Relaxed structures: P42/mnm CrO2(101) on I4/m Ga2Te5(121)

3 cells of CrO2(101) on 1 of Ga2Te5(121), with [1-1-1] along [1-11]; the film is strained by +3.4% and −3.9% in the plane and +0.3% along its normal. The learned potential PET-MAD placed the film on the substrate, for up to three pairs of terminations. DFT then relaxed up to 6 Å on each side of the interface, with the rest of the substrate held and the rest of the film rigid, and the same atoms of each slab alone.

The interface (30 Cr, 14 Ga, 60 O and 35 Te atoms), relaxed in r2SCAN+rVV10:
139
Lattice="6.6256 0 0 1.2965 10.4716 0 0 0 48" pbc="T T F"
Te 4.111 6.015 7.407
Te 2.813 0.033 7.835
Te 1.374 3.421 7.971
Ga 6.493 5.465 8.116
Te 5.681 1.814 8.159
Te 7.562 7.822 8.496
Ga 4.904 8.168 8.651
Ga 2.094 0.232 10.306
Te 6.044 0.561 10.626
Te 5.899 4.985 11.064
Te 1.779 6.803 11.224
Te 4.268 8.408 11.266
Te 2.836 2.398 11.652
Ga 6.865 2.735 11.972
Ga 5.089 5.203 13.561
Te 2.478 5.513 13.863
Te 2.351 9.957 14.226
Te 3.553 1.201 14.355
Te 6.051 2.916 14.484
Te 5.924 7.36 14.847
Ga 3.313 7.67 15.149
Ga 1.536 10.138 16.738
Te 5.551 10.449 17.04
Te 4.128 4.421 17.403
Te 6.626 6.136 17.532
Te 2.498 7.851 17.661
Te 1.075 1.824 18.025
Ga 5.089 2.135 18.327
Ga 3.313 4.602 19.915
Te 0.701 4.913 20.217
Te 7.2 9.357 20.581
Te 1.776 0.6 20.71
Te 4.274 2.316 20.839
Te 4.148 6.76 21.202
Ga 1.536 7.07 21.504
Ga 6.38 9.549 23.093
Te 3.769 9.836 23.408
Te 2.343 3.796 23.753
Te 4.789 5.565 23.896
Te 7.324 7.259 23.999
Te 5.93 1.186 24.423
Ga 3.33 1.524 24.677
Ga 1.548 4.142 26.273
Te 5.563 4.423 26.569
Te 2.403 1.803 27.155
Te 5.498 9.066 27.197
Te 1.445 10.231 27.206
Te 2.516 6.269 27.414
Ga 6.5 6.682 27.658
O 4.877 1.387 29.214
O 1.642 10.295 29.196
O 0.724 4.639 29.349
O 5.701 6.717 29.334
O 3.365 8.263 29.287
O 3.117 3.402 29.409
Cr 3.21 1.613 30.037
Cr 2.366 4.837 30.05
Cr 4.993 8.468 30.039
Cr 1.816 8.421 30.144
Cr 6.311 1.457 30.189
Cr 5.775 4.996 30.157
O 1.405 1.867 30.644
O 6.703 8.827 30.719
O 4.495 10.236 30.688
O 5.767 3.219 30.811
O 4.029 5.377 30.762
O 1.788 6.714 30.756
O 3.552 2.259 31.736
O 6.195 5.758 31.743
O 4.474 7.91 31.731
O 2.217 9.281 31.691
O 5.798 0.902 31.759
O 1.837 4.376 31.755
Cr 3.884 9.63 32.447
Cr 1.864 2.581 32.461
Cr 5.179 2.649 32.518
Cr 1.236 6.086 32.486
Cr 4.505 6.123 32.459
Cr 7.157 9.528 32.473
O 1.926 0.828 33.164
O 6.829 2.948 33.229
O 4.568 4.33 33.195
O 2.852 6.45 33.222
O 7.224 7.786 33.184
O 5.5 9.938 33.212
O 2.361 3.355 34.135
O 5.005 6.868 34.138
O 7.645 10.341 34.137
O 4.616 2.011 34.189
O 7.268 5.489 34.177
O 3.283 8.994 34.153
Cr 1.368 0.222 34.9
Cr 4.681 0.222 34.9
Cr 0.696 3.712 34.9
Cr 4.009 3.712 34.9
Cr 3.337 7.202 34.9
Cr 6.65 7.202 34.9
O 3.006 0.543 35.637
O 0.736 1.921 35.637
O 5.647 4.033 35.637
O 3.377 5.411 35.637
O 1.662 7.524 35.637
O 6.018 8.902 35.637
O 5.143 0.962 36.6
O 3.429 3.075 36.6
O 1.158 4.453 36.6
O 6.069 6.565 36.6
O 3.799 7.943 36.6
O 2.085 10.056 36.6
Cr 3.469 1.284 37.337
Cr 6.781 1.284 37.337
Cr 2.796 4.774 37.337
Cr 6.109 4.774 37.337
Cr 2.124 8.265 37.337
Cr 5.437 8.265 37.337
O 1.794 1.605 38.075
O 6.149 2.983 38.075
O 4.434 5.096 38.075
O 2.164 6.473 38.075
O 7.075 8.586 38.075
O 4.805 9.964 38.075
O 6.201 0.646 39.037
O 3.931 2.024 39.037
O 2.216 4.137 39.037
O 6.571 5.515 39.037
O 4.857 7.628 39.037
O 2.587 9.005 39.037
Cr 2.256 2.346 39.775
Cr 5.569 2.346 39.775
Cr 1.584 5.836 39.775
Cr 4.897 5.836 39.775
Cr 4.225 9.327 39.775
Cr 7.537 9.327 39.775
O 2.296 0.555 40.513
O 0.581 2.667 40.513
O 4.936 4.045 40.513
O 3.222 6.158 40.513
O 0.952 7.536 40.513
O 5.863 9.648 40.513

The strained slab of P42/mnm CrO2(101) alone (30 Cr and 60 O atoms), relaxed in r2SCAN+rVV10:
90
Lattice="6.6256 0 0 1.2965 10.4716 0 0 0 25.6" pbc="T T F"
O 4.847 1.281 7.2
O 0.862 4.772 7.2
O 3.502 8.262 7.2
O 3.02 3.234 7.273
O 5.661 6.725 7.273
O 1.675 10.215 7.273
Cr 6.375 1.159 8.002
Cr 3.216 1.488 8.03
Cr 2.391 4.649 8.002
Cr 5.857 4.979 8.03
Cr 5.032 8.14 8.002
Cr 1.872 8.469 8.03
O 1.394 1.79 8.607
O 5.811 3.245 8.65
O 4.035 5.28 8.607
O 1.826 6.735 8.65
O 6.675 8.771 8.607
O 4.468 10.226 8.65
O 5.83 0.82 9.642
O 3.58 2.226 9.633
O 1.846 4.311 9.642
O 6.221 5.716 9.633
O 4.486 7.801 9.642
O 2.236 9.207 9.633
Cr 1.883 2.492 10.378
Cr 5.247 2.595 10.356
Cr 4.524 5.983 10.378
Cr 1.262 6.086 10.356
Cr 7.165 9.473 10.378
Cr 3.903 9.577 10.356
O 1.966 0.757 11.085
O 6.867 2.881 11.12
O 4.607 4.248 11.085
O 2.882 6.371 11.12
O 7.248 7.738 11.085
O 5.523 9.862 11.12
O 2.395 3.292 12.035
O 5.035 6.782 12.035
O 7.676 10.273 12.035
O 4.657 1.939 12.065
O 0.672 5.429 12.065
O 3.313 8.92 12.065
Cr 1.4 0.151 12.8
Cr 4.713 0.151 12.8
Cr 0.728 3.642 12.8
Cr 4.041 3.642 12.8
Cr 3.369 7.132 12.8
Cr 6.681 7.132 12.8
O 3.038 0.473 13.538
O 0.768 1.851 13.538
O 5.679 3.963 13.538
O 3.408 5.341 13.538
O 1.694 7.454 13.538
O 6.049 8.832 13.538
O 5.175 0.892 14.5
O 3.46 3.005 14.5
O 1.19 4.383 14.5
O 6.101 6.495 14.5
O 3.831 7.873 14.5
O 2.116 9.986 14.5
Cr 0.187 1.214 15.238
Cr 3.5 1.214 15.238
Cr 2.828 4.704 15.238
Cr 6.141 4.704 15.238
Cr 2.156 8.195 15.238
Cr 5.469 8.195 15.238
O 1.825 1.535 15.975
O 6.181 2.913 15.975
O 4.466 5.026 15.975
O 2.196 6.403 15.975
O 7.107 8.516 15.975
O 4.837 9.894 15.975
O 6.233 0.576 16.938
O 3.962 1.954 16.938
O 2.248 4.067 16.938
O 6.603 5.445 16.938
O 4.888 7.557 16.938
O 2.618 8.935 16.938
Cr 2.288 2.276 17.675
Cr 5.6 2.276 17.675
Cr 1.615 5.766 17.675
Cr 4.928 5.766 17.675
Cr 4.256 9.257 17.675
Cr 7.569 9.257 17.675
O 2.327 0.484 18.413
O 0.613 2.597 18.413
O 4.968 3.975 18.413
O 3.254 6.088 18.413
O 0.983 7.466 18.413
O 5.894 9.578 18.413
